Relaxed structures: amorphous SiO2/HfO2 with an oxide layer of 50% Be and 50% Ta

Each slab has the added oxide between SiO2 below and HfO2 above. Learned potentials melted, quenched and relaxed it. DFT then relaxed only its middle, for up to 12 steps.

A slab (Be4Hf24O110Si24Ta4), relaxed in r2SCAN:
166
Lattice="10.5 0 0 0 10.5 0 0 0 29" pbc="T T F"
O 4.544 0.043 5.549
O 7.251 0.693 5.466
O 0.292 7.362 5.497
O 1.915 9.595 5.621
O 9.718 9.804 5.582
O 3.735 7.748 5.691
O 5.562 2.706 5.939
O 0.119 4.393 5.914
Si 5.759 1.071 6.103
Si 0.486 8.895 6.066
Si 3.477 9.357 6.072
Si 8.717 0.44 6.198
O 9.642 1.796 6.196
O 4.323 5.068 6.196
Si 0.344 5.976 6.393
Si 3.5 6.407 6.653
Si 5.507 4.121 6.811
Si 10.071 3.192 6.908
O 6.832 5.11 6.943
O 1.92 6.02 6.871
O 9.479 6.137 7.323
O 5.866 0.78 7.699
O 8.721 3.647 7.673
O 0.529 8.757 7.7
O 3.595 9.379 7.7
O 8.28 10.356 7.669
Si 8.234 5.179 7.81
O 0.654 3.058 8.125
O 4.152 6.838 8.08
O 6.113 8.684 8.085
O 5.189 3.599 8.319
Si 6.819 10.139 8.352
Si 4.563 8.34 8.504
O 0.574 0.648 8.696
Si 0.458 9.596 9.072
Si 0.559 2.089 9.448
O 8.07 5.484 9.395
Si 4.828 3.968 9.843
O 9.666 9.068 9.873
O 1.762 9.24 9.943
O 6.951 10.464 9.93
O 4.312 8.565 10.069
O 3.374 3.323 10.226
O 3.741 0.568 10.419
O 9.944 2.764 10.425
O 5.092 5.425 10.375
O 5.717 2.848 10.637
Si 3.164 9.567 10.615
O 1.554 1.769 10.712
Si 3.122 1.94 11.016
Si 8.423 5.562 10.978
O 8.476 7.144 11.346
Si 9.271 8.562 11.364
Si 7.117 0.17 11.53
O 9.803 4.955 11.592
Be 4.636 6.144 11.657
O 7.404 4.554 11.759
Si 6.651 3.145 11.873
Si 10.376 3.449 11.88
O 7.464 1.741 11.957
O 8.362 9.735 12.002
O 3.247 5.742 12.162
O 0.159 8.455 12.196
O 3.005 9.173 12.184
O 5.804 10.228 12.331
O 1.342 3.887 12.456
O 5.387 7.191 12.513
O 3.451 1.898 12.649
O 9.891 2.335 12.995
Si 2.264 5.042 13.142
Hf 4.746 8.797 13.218
O 5.722 3.452 13.252
Ta 1.401 8.515 13.638
O 1.448 6.212 13.964
Si 8.928 1.947 14.234
O 3.118 4.131 14.32
O 7.856 0.749 14.409
Ta 3.925 2.486 14.377
O 8.069 3.315 14.401
O 1.627 10.207 14.404
O 3.2 8.225 14.485
Si 6.555 3.745 14.702
O 0.168 8.164 14.971
O 4.802 10.212 14.962
O 5.662 2.508 15.425
O 6.569 5.154 15.377
O 9.787 1.766 15.639
O 0.194 4.401 15.587
Hf 6.552 0.332 15.811
O 3.068 1.688 15.822
Hf 0.611 6.394 15.854
Hf 2.905 9.778 15.92
O 9.119 6.437 16.128
O 7.245 9.033 16.057
Be 7.732 5.435 16.388
O 2.185 7.957 16.721
Ta 10.033 3.219 16.793
O 8.333 4.109 17.078
Hf 8.372 7.957 17.186
O 1.578 0.214 17.473
O 1.315 2.91 17.56
O 4.104 10.456 17.566
O 7.218 0.959 17.654
O 1.223 5.743 17.713
O 7.306 6.285 17.748
O 4.23 5.269 17.757
Ta 2.84 1.768 18.04
O 4.664 2.349 18.143
Hf 3.043 6.833 18.172
O 9.723 9.036 18.215
O 4.849 7.815 18.542
Be 6.16 1.846 18.622
Be 6.26 7.064 18.769
O 9.786 3.408 18.857
O 7.24 8.475 18.91
Hf 8.048 4.71 19.141
Hf 0.884 9.83 19.13
O 6.577 3.265 19.252
Hf 4.653 4.188 19.294
Hf 1.007 4.475 19.299
O 2.508 8.579 19.348
Hf 4.322 9.572 19.326
Hf 7.975 10.264 19.252
O 2.753 3.228 19.442
O 2.696 0.635 19.695
O 6.068 0.527 19.753
O 9.782 0.541 19.773
O 2.663 5.787 19.846
O 6.181 5.823 19.803
O 9.717 5.763 19.769
O 0.952 4.636 21.406
O 4.452 4.634 21.404
O 7.949 4.637 21.407
O 0.954 9.887 21.403
O 4.45 9.883 21.404
O 7.949 9.886 21.401
O 0.952 1.913 21.599
O 4.451 1.91 21.599
O 7.951 1.912 21.598
O 0.951 7.161 21.597
O 4.451 7.159 21.599
O 7.95 7.161 21.598
Hf 2.7 0.796 21.89
Hf 6.2 0.796 21.889
Hf 9.701 0.799 21.886
Hf 2.7 6.045 21.887
Hf 6.2 6.045 21.89
Hf 9.7 6.047 21.89
Hf 0.952 3.381 22.99
Hf 4.452 3.38 22.988
Hf 7.951 3.381 22.989
Hf 0.952 8.632 22.986
Hf 4.451 8.629 22.988
Hf 7.951 8.632 22.985
O 2.701 2.231 23.416
O 6.202 2.231 23.415
O 9.701 2.233 23.414
O 2.702 4.673 23.36
O 6.199 4.672 23.362
O 9.701 4.675 23.362
O 2.7 7.481 23.412
O 6.201 7.481 23.414
O 9.701 7.484 23.413
O 2.7 9.922 23.361
O 6.201 9.922 23.36
O 9.7 9.925 23.355

A slab (Be4Hf24O110Si24Ta4), relaxed in r2SCAN:
166
Lattice="10.5 0 0 0 10.5 0 0 0 29" pbc="T T F"
O 6.674 5.241 5.49
O 9.338 4.465 5.631
O 5.724 2.921 5.735
O 8.583 6.984 5.72
O 5.652 0.36 5.864
O 3.814 4.537 5.945
O 0.932 2.723 6.007
O 0.122 8.522 5.962
O 7.84 9.416 5.958
Si 8.158 5.497 6.12
O 5.369 8.294 6.11
O 1.144 0.239 6.205
Si 5.435 4.437 6.189
O 3.397 1.702 6.298
O 3.029 6.829 6.327
Si 9.041 8.372 6.376
Si 5.002 1.686 6.48
Si 6.322 9.556 6.524
Si 0.051 3.935 6.585
Si 1.845 1.586 6.707
O 1.177 5.092 6.807
Si 1.333 9.261 6.809
Si 2.759 5.348 6.908
Si 4.019 7.942 6.942
O 2.973 9.179 6.852
O 8.157 5.403 7.747
O 5.596 4.886 7.751
O 5.412 1.902 8.026
O 9.838 3.473 7.979
O 8.956 8.503 7.998
O 6.14 9.698 8.142
O 1.737 1.59 8.327
O 4.577 7.365 8.379
O 0.969 8.95 8.365
O 3.217 5.222 8.491
Si 8.679 4.283 8.798
Si 4.744 5.787 8.804
Si 9.995 9.21 9.01
O 9.903 0.354 9.06
O 7.448 3.324 9.256
Si 6.061 2.494 9.38
Si 0.878 0.96 9.563
Si 5.789 10.133 9.662
O 4.182 10.069 9.8
O 9.366 5.026 10.037
O 6.377 1.088 10.127
O 4.951 3.386 10.143
O 5.204 6.018 10.291
O 1.732 10.354 10.45
O 9.813 8.594 10.5
O 0.429 2.154 10.57
O 6.429 9.211 10.85
Si 3.095 9.497 10.862
O 3.237 7.909 11.138
Be 4.03 6.494 11.208
O 2.775 2.868 11.434
Si 4.159 3.727 11.531
Si 9.642 5.049 11.598
Si 1.227 2.892 11.745
O 0.553 4.345 12.01
O 3.759 5.181 12.04
Si 9.661 8.175 12.065
O 9.505 6.541 12.153
O 8.499 4.075 12.3
Si 6.734 9.382 12.421
O 3.493 10.134 12.369
O 5.075 2.808 12.575
O 8.234 8.812 12.64
O 0.42 8.592 12.963
O 6.577 0.388 13.107
O 1.026 1.962 13.119
O 5.529 8.555 13.255
Si 4.054 9.207 13.557
Si 8.339 3.808 13.852
Ta 5.662 1.853 14.027
Be 1.343 8.412 14.133
O 6.967 3.195 14.354
O 2.914 8.407 14.375
O 9.534 2.974 14.619
O 8.669 5.154 14.691
Ta 0.401 1.534 14.792
O 4.471 10.364 14.754
O 9.733 0.128 14.89
Be 7.938 6.503 14.889
O 9.023 7.566 14.904
O 4.086 2.288 14.967
Be 3.451 0.984 15.277
O 6.438 6.256 15.252
O 1.965 0.651 15.612
O 1.121 5.383 15.736
O 0.841 8.638 15.651
O 6.396 1.264 16.042
Ta 9.337 8.978 15.975
Hf 9.918 4.476 16.212
O 7.408 8.935 16.162
O 0.678 2.665 16.378
Hf 5.76 9.826 16.396
Hf 2.34 9.098 16.878
Ta 6.282 5.711 16.985
O 4.376 8.519 17.112
O 8.252 5.926 17.174
Hf 2.2 5.408 17.321
O 4.347 5.854 17.257
O 3.621 0.464 17.413
O 8.833 0.43 17.452
O 8.725 3.291 17.465
O 3.022 3.52 17.633
O 6.09 3.913 17.637
O 9.69 8.187 17.668
Hf 1.943 1.74 17.757
Hf 7.274 1.828 17.787
O 2.269 7.344 17.934
O 1.14 10.242 18.108
O 0.438 4.776 18.152
O 6.255 10.344 18.268
O 6.316 7.009 18.536
Hf 8.403 7.2 18.867
Hf 4.216 7.291 18.896
Hf 4.474 3.637 19.042
Hf 9.821 0.124 19.093
O 0.493 2.011 19.107
Hf 4.605 0.341 19.23
O 5.764 2.074 19.229
Hf 9.688 3.613 19.227
O 3.256 1.948 19.586
O 8.504 1.861 19.637
O 3.492 5.445 19.604
O 3.601 9.054 19.641
O 8.629 5.388 19.708
O 8.542 9.061 19.719
O 4.545 0.206 21.295
O 9.796 0.214 21.299
O 4.539 3.709 21.29
O 9.79 3.723 21.296
O 4.546 7.204 21.297
O 9.798 7.228 21.306
O 2.015 0.212 21.491
O 7.266 0.213 21.495
O 2.01 3.712 21.483
O 7.262 3.718 21.489
O 2.016 7.215 21.494
O 7.268 7.217 21.502
Hf 3.126 1.963 21.771
Hf 8.375 1.967 21.776
Hf 3.13 5.461 21.773
Hf 8.38 5.467 21.785
Hf 3.131 8.963 21.778
Hf 8.384 8.967 21.79
Hf 0.542 0.216 22.884
Hf 5.792 0.21 22.883
Hf 0.542 3.716 22.879
Hf 5.788 3.711 22.878
Hf 0.548 7.217 22.889
Hf 5.793 7.21 22.886
O 4.491 1.962 23.248
O 9.742 1.975 23.25
O 1.686 1.966 23.301
O 6.933 1.964 23.301
O 1.692 5.462 23.3
O 4.495 5.455 23.251
O 6.938 5.46 23.31
O 9.749 5.471 23.259
O 1.691 8.967 23.306
O 4.496 8.959 23.256
O 6.938 8.964 23.312
O 9.748 8.975 23.27

A slab (Be4Hf24O110Si24Ta4), relaxed in r2SCAN:
166
Lattice="10.5 0 0 0 10.5 0 0 0 29" pbc="T T F"
O 9.456 5.36 5.422
O 6.75 5.894 5.444
O 4.896 7.964 5.418
O 4.37 0.25 5.719
O 0.571 7.324 5.719
O 1.628 4.806 5.805
O 2.514 9.02 5.82
O 4.18 5.397 5.876
Si 5.356 6.507 6.037
Si 4.083 9.208 6.143
O 6.089 2.103 6.185
O 3.513 2.834 6.163
Si 8.049 5.33 6.249
Si 0.357 5.767 6.158
O 0.042 10.028 6.173
Si 1.043 8.726 6.379
Si 4.574 1.642 6.537
Si 3.06 4.377 6.477
O 7.927 3.803 6.757
O 8.487 1.21 6.954
Si 7.349 2.369 7.166
Si 9.803 0.37 7.377
O 8.207 6.273 7.569
O 5.62 6.753 7.62
O 4.476 9.098 7.723
O 0.142 5.611 7.779
O 1.114 8.47 7.971
O 4.504 1.344 8.141
O 0.369 1.413 8.081
O 2.906 4.525 8.1
O 9.441 9.755 8.505
Si 4.758 7.742 8.557
O 6.78 2.412 8.702
Si 9.351 6.058 8.683
O 3.315 7.041 8.724
Si 0.017 8.71 9.129
Si 5.62 1.471 9.322
Si 3.162 5.529 9.346
O 9.758 7.372 9.583
Si 0.535 0.929 9.686
O 8.887 4.927 9.726
O 6.312 0.081 9.759
O 5.493 8.064 9.937
O 4.419 4.917 10.105
O 0.799 9.828 10.077
O 1.701 1.856 10.337
O 9.635 1.293 10.44
O 1.926 5.755 10.387
O 4.99 2.138 10.777
Si 5.803 9.399 10.782
Be 5.006 4.034 11.121
Si 8.969 4.722 11.32
O 4.406 10.091 11.326
O 8.535 3.225 11.738
O 10.452 4.963 11.842
Si 9.404 1.88 11.916
Si 1.83 2.335 11.891
Si 1.538 5.28 11.877
Si 4.456 1.046 11.998
O 6.766 9.076 11.976
O 2.321 3.857 12.079
O 8.002 5.734 12.114
O 5.695 4.415 12.376
O 3.017 1.469 12.558
O 0.384 2.123 12.582
O 8.62 0.934 12.961
Si 6.74 5.37 13.072
O 1.706 6.26 13.13
O 5.472 1.017 13.253
Be 6.881 8.441 13.303
O 6.286 6.903 13.568
Be 0.459 6.566 13.935
O 7.945 9.088 14.338
O 10.341 7.887 14.377
O 7.204 4.772 14.531
Ta 8.778 0.928 14.85
Si 5.412 1.275 14.841
O 10.393 5.449 14.93
O 8.996 2.746 15.01
O 5.134 2.85 15.034
O 10.406 10.454 15.014
Si 8.924 8.082 15.099
O 5.426 8.448 15.249
O 4.56 5.557 15.372
O 6.881 0.892 15.504
Ta 6.012 6.702 15.623
O 8.027 6.8 15.591
O 2.506 9.144 15.605
O 4.37 0.492 15.752
Hf 8.794 4.673 15.859
O 2.838 3.884 16.103
Ta 0.83 9.335 16.314
Hf 1.42 5.205 16.356
Ta 4.668 3.943 16.475
O 9.398 8.59 16.593
Hf 4.244 9.238 16.647
O 0.055 3.894 16.832
O 1.4 7.255 16.85
O 8.967 0.94 16.97
O 6.379 5.086 17.072
O 1.09 0.458 17.226
O 5.24 7.334 17.435
O 5.939 2.692 17.531
O 9.004 5.999 17.746
Hf 7.124 1.102 17.752
Hf 10.362 2.164 17.929
O 8.423 3.26 17.951
O 5.579 10.146 18.027
O 1.915 2.416 18.114
Be 6.923 3.819 18.104
O 1.871 5.352 18.338
O 2.996 9.182 18.433
O 4.204 4.388 18.47
Hf 9.165 7.964 18.527
O 0.463 8.908 18.543
O 8.001 9.543 18.668
Hf 1.874 7.346 18.839
Hf 5.482 5.948 19.007
Hf 2.04 0.435 19.102
Hf 9.106 4.819 19.351
O 0.208 3.689 19.542
Hf 2.359 3.704 19.451
O 7.031 4.623 19.453
O 0.23 1.147 19.677
O 7.031 1.071 19.728
O 10.471 6.713 19.723
O 3.723 6.83 19.727
O 7.034 7.379 19.681
Hf 6.346 9.518 19.702
O 3.453 1.695 19.805
O 8.907 0.149 21.343
O 1.906 0.151 21.338
O 5.416 0.151 21.34
O 1.906 5.402 21.339
O 5.413 5.402 21.341
O 8.907 5.399 21.342
O 1.905 2.675 21.531
O 5.408 2.676 21.533
O 8.905 2.674 21.539
O 1.908 7.926 21.531
O 5.41 7.926 21.534
O 8.908 7.925 21.536
Hf 0.155 1.56 21.825
Hf 3.658 1.562 21.822
Hf 7.157 1.559 21.828
Hf 0.157 6.811 21.824
Hf 3.658 6.812 21.822
Hf 7.159 6.809 21.826
Hf 1.907 4.146 22.92
Hf 5.408 4.146 22.923
Hf 8.906 4.145 22.926
Hf 1.909 9.396 22.921
Hf 5.411 9.396 22.923
Hf 8.91 9.395 22.925
O 0.158 0.188 23.298
O 3.659 0.188 23.291
O 7.158 0.186 23.301
O 0.158 2.997 23.35
O 3.656 2.998 23.346
O 0.156 5.438 23.297
O 3.656 5.438 23.292
O 7.157 5.436 23.299
O 0.161 8.247 23.349
O 3.659 8.248 23.348
O 7.154 2.995 23.353
O 7.159 8.245 23.352

A slab (Be4Hf24O110Si24Ta4), relaxed in r2SCAN:
166
Lattice="10.5 0 0 0 10.5 0 0 0 29" pbc="T T F"
O 3.771 7.743 5.418
O 9.585 5.311 5.522
O 9.465 2.635 5.645
O 9.933 0.17 5.697
O 1.26 6.575 5.695
O 5.697 9.625 5.699
O 1.648 9.165 5.796
O 7.476 1.032 6.059
Si 2.315 7.725 6.115
O 9.752 8.157 6.075
O 6.062 6.858 6.19
Si 5.131 8.196 6.205
Si 10.224 6.617 6.26
Si 9.016 1.282 6.413
O 4.958 1.707 6.396
Si 9.757 3.975 6.45
Si 0.182 9.459 6.412
Si 6.038 0.501 6.522
O 5.662 4.224 6.764
O 0.708 3.971 7.167
Si 4.71 3.021 7.334
O 3.136 3.356 7.362
Si 5.891 5.716 7.364
O 8.655 4.036 7.639
O 2.402 7.455 7.725
O 9.818 6.382 7.831
O 4.741 8.423 7.776
O 9.345 1.273 8.033
O 0.458 9.829 7.988
O 6.136 0.165 8.082
Si 1.774 3.389 8.232
O 4.539 5.926 8.255
O 7.151 5.95 8.352
Si 8.667 5.42 8.472
Si 3.788 7.325 8.532
O 1.317 1.88 8.663
Si 0.189 0.711 8.822
O 5.104 2.772 8.878
O 2.018 4.25 9.566
Si 5.848 10.33 9.668
O 8.918 5.43 10.064
O 3.486 7.549 10.052
Si 6.052 2.749 10.238
O 7.636 3.196 10.155
O 6.808 9.102 10.219
O 4.32 9.952 10.193
O 10.285 0.47 10.349
O 6.161 1.151 10.556
O 10.389 3.637 10.853
Si 8.809 4.05 10.907
Si 3.265 8.924 10.855
O 1.784 9.513 10.884
Si 1.335 4.42 11.029
O 5.367 3.652 11.392
O 1.613 6.005 11.372
Si 0.715 0.019 11.595
O 6.804 6.679 11.635
Si 6.899 8.279 11.62
O 1.558 1.213 12.219
O 1.98 3.691 12.317
O 3.367 8.148 12.329
O 8.441 4.179 12.475
Si 2.669 6.549 12.51
O 8.316 8.298 12.498
O 3.987 5.634 12.572
O 5.807 8.951 12.64
O 10.286 9.914 12.744
Si 5.025 4.392 12.827
Be 6.198 10.434 13.139
Si 1.417 2.47 13.248
O 7.691 0.203 13.255
Ta 7.767 6.191 13.343
O 4.803 0.535 13.398
Be 4.463 8.619 13.445
Si 8.855 9.609 13.433
Be 8.89 3.176 13.628
O 6.323 4.995 13.585
O 10.379 2.716 13.731
O 4.454 3.307 13.834
O 1.793 6.81 13.8
O 9.583 6.101 13.882
O 2.275 2.188 14.556
Ta 4.251 1.631 14.756
O 7.232 7.158 14.82
O 4.068 8.514 14.84
O 9.111 9.073 14.918
O 8.281 2.933 14.999
Ta 0.595 6.315 15.228
O 0.875 4.561 15.504
O 5.87 1.715 15.703
O 3.389 0.417 15.991
Be 7.322 2.206 15.982
Hf 10.175 2.909 15.989
O 9.924 0.982 16.166
Ta 7.961 8.265 16.307
O 9.742 6.876 16.437
O 1.913 7.171 16.437
Hf 3.182 8.815 16.503
O 6.628 9.493 16.546
O 9.039 3.86 17.344
O 7.626 1.703 17.485
O 1.064 2.372 17.634
O 4.212 7.516 17.587
O 4.294 4.753 17.716
O 7.675 6.971 17.719
O 1.435 9.985 17.684
Hf 10.133 0.306 17.943
O 4.481 2.07 17.915
O 8.901 9.245 17.912
Hf 5.977 0.608 17.981
Hf 2.7 1.091 17.954
Hf 2.838 5.944 18.148
O 0.902 5.233 18.169
Hf 9.457 5.686 18.232
O 4.04 9.978 18.267
Hf 8.036 2.942 19.217
O 6.614 4.28 19.196
Hf 4.754 3.583 19.259
O 6.371 9.592 19.272
Hf 7.821 8.156 19.419
Hf 4.621 8.321 19.409
Hf 1.035 3.469 19.453
O 9.7 1.49 19.575
O 6.278 1.73 19.726
O 9.616 4.223 19.73
O 2.798 4.379 19.657
O 2.456 1.717 19.787
O 9.466 6.981 19.752
O 2.977 7.101 19.769
O 6.157 7.085 19.843
O 0.953 2.927 21.443
O 4.459 2.926 21.437
O 7.957 2.927 21.44
O 0.958 8.178 21.453
O 4.46 8.179 21.454
O 7.962 8.181 21.455
O 0.957 0.4 21.641
O 4.458 0.399 21.64
O 7.958 0.4 21.648
O 0.96 5.652 21.641
O 4.459 5.652 21.637
O 7.958 5.655 21.642
Hf 2.708 1.516 21.924
Hf 6.208 1.515 21.925
Hf 9.707 1.518 21.929
Hf 2.709 6.769 21.934
Hf 6.209 6.77 21.934
Hf 9.709 6.77 21.936
Hf 0.958 4.181 23.027
Hf 4.458 4.179 23.022
Hf 7.956 4.179 23.026
Hf 0.958 9.434 23.036
Hf 4.457 9.433 23.037
Hf 7.958 9.432 23.04
O 2.709 2.888 23.393
O 6.207 2.885 23.394
O 9.704 2.887 23.401
O 2.708 8.14 23.407
O 6.209 8.137 23.409
O 9.711 8.139 23.411
O 2.708 0.083 23.458
O 6.205 0.081 23.461
O 9.709 0.083 23.462
O 2.71 5.328 23.455
O 6.206 5.326 23.455
O 9.708 5.328 23.455

A slab (Be4Hf24O110Si24Ta4), relaxed in r2SCAN:
166
Lattice="10.5 0 0 0 10.5 0 0 0 29" pbc="T T F"
O 0.125 0.099 5.327
O 0.422 7.996 5.384
O 2.744 9.601 5.534
O 8.546 9.056 5.63
O 8.246 1.367 5.751
Si 1.164 9.407 5.792
O 7.656 3.997 5.935
O 8.871 6.288 5.894
Si 9.131 0.048 6.033
Si 9.46 7.758 6.114
O 4.395 0.877 6.483
O 6.388 6.367 6.471
O 4.925 8.612 6.548
Si 7.792 2.586 6.741
Si 7.702 5.45 6.67
Si 3.871 9.848 6.718
O 3.899 6.18 7.191
Si 5.206 7.167 7.231
O 3.931 3.467 7.295
O 6.352 2.299 7.394
O 1.158 9.436 7.404
Si 4.771 2.083 7.527
O 9.624 7.905 7.75
O 9.299 10.493 7.663
O 8.867 2.793 7.952
Si 3.706 4.853 8.127
Si 10.282 9.322 8.21
O 7.91 5.144 8.275
O 3.472 9.816 8.306
O 2.251 5.004 8.825
O 5.641 7.363 8.796
O 4.45 1.598 9.04
Si 8.786 3.986 9.063
O 4.757 5.08 9.441
O 10.254 4.388 9.51
Si 3.801 0.188 9.611
O 0.033 9.62 9.771
Si 1.227 4.801 10.022
Si 5.515 6.402 10.086
O 7.924 3.303 10.267
O 4.995 9.958 10.403
O 2.405 0.155 10.494
O 6.959 6.041 10.809
O 0.997 6.204 10.773
O 1.93 3.655 10.909
Si 1.011 9.987 11.023
O 4.778 7.374 11.177
Si 5.013 8.927 11.652
O 1.049 8.575 11.829
Si 7.824 3.147 11.87
Si 0.445 7.08 11.999
O 9.276 7.052 11.956
O 0.328 0.552 12.071
Si 7.979 6.037 12.075
O 6.575 9.015 12.269
O 8.559 1.793 12.396
Si 2.507 3.814 12.414
O 8.512 4.544 12.376
O 6.33 3.131 12.481
O 3.112 5.323 12.627
O 3.726 2.794 12.704
O 3.995 9.45 12.731
Si 9.654 0.868 13.132
O 1.177 3.539 13.305
Si 5.145 2.542 13.445
O 0.955 6.49 13.416
O 7.176 6.625 13.39
O 9.126 9.764 13.604
O 5.318 1.009 13.773
Ta 7.456 8.443 13.802
Si 2.546 6.198 13.902
Be 4.345 10.353 13.888
O 3.243 7.518 14.361
O 9.936 1.486 14.602
Be 2.641 8.832 14.79
O 1.096 9.111 14.82
O 5.267 3.366 14.914
O 9.131 7.708 14.985
Si 10.055 9.094 14.971
O 2.568 5.136 15.121
O 6.378 8.937 15.143
Hf 1.036 3.945 15.203
O 8.656 4.717 15.152
O 3.726 9.892 15.252
O 2.561 2.55 15.518
Hf 6.903 4.162 15.961
O 9.39 9.946 16.151
O 0.347 5.682 16.263
O 6.786 6.12 16.42
Ta 9.131 6.124 16.385
Ta 9.431 1.31 16.572
O 7.828 2.409 16.587
Ta 3.977 2.598 16.661
O 0.124 2.856 16.674
Hf 5.079 9.6 16.716
O 5.313 1.168 16.752
O 5.645 3.669 17.527
O 3.795 8.518 17.688
O 8.351 4.817 17.818
O 3.017 1.336 17.895
O 3.093 3.851 17.896
O 0.131 0.877 18.027
O 8.921 7.338 17.951
O 6.5 8.537 17.98
O 8.093 0.532 18.145
Hf 6.805 6.602 18.392
Hf 6.608 2.006 18.461
Hf 1.26 2.627 18.511
O 0.615 4.511 18.671
O 1.218 7.409 18.857
Be 7.005 9.704 18.904
O 5.67 0.16 19.037
O 4.942 6.128 19.121
Hf 3.111 7.737 19.334
Be 1.106 5.846 19.379
Hf 4.065 4.355 19.622
Hf 3.849 0.83 19.705
O 5.065 2.558 19.741
Hf 9.291 4.367 19.692
Hf 9.435 0.592 19.757
Hf 9.768 7.828 19.782
O 10.306 2.493 19.919
O 7.794 2.624 19.962
O 2.556 2.503 20.145
O 2.569 5.76 20.097
O 7.755 5.995 20.096
O 7.965 9.43 20.103
O 0.088 9.583 20.078
O 2.89 9.568 20.114
O 10.355 5.993 20.36
O 3.759 0.759 21.773
O 9.011 0.76 21.784
O 3.759 4.266 21.777
O 9.011 4.263 21.785
O 3.759 7.759 21.774
O 9.012 7.757 21.784
O 1.232 0.759 21.97
O 6.484 0.76 21.974
O 1.23 4.263 21.965
O 6.485 4.261 21.975
O 1.229 7.756 21.971
O 6.483 7.761 21.977
Hf 2.348 2.512 22.252
Hf 7.601 2.51 22.265
Hf 2.35 6.01 22.257
Hf 7.601 6.012 22.268
Hf 2.347 9.508 22.254
Hf 7.599 9.51 22.267
Hf 5.01 0.759 23.359
Hf 10.267 0.758 23.365
Hf 5.013 4.26 23.362
Hf 10.267 4.259 23.366
Hf 5.009 7.76 23.363
Hf 10.264 7.757 23.369
O 3.716 2.511 23.727
O 8.971 2.51 23.739
O 3.715 6.019 23.736
O 8.969 6.016 23.745
O 3.716 9.511 23.727
O 8.972 9.511 23.738
O 0.914 2.512 23.782
O 6.158 2.51 23.786
O 0.913 6.005 23.789
O 6.157 6.008 23.79
O 0.914 9.507 23.788
O 6.158 9.511 23.79
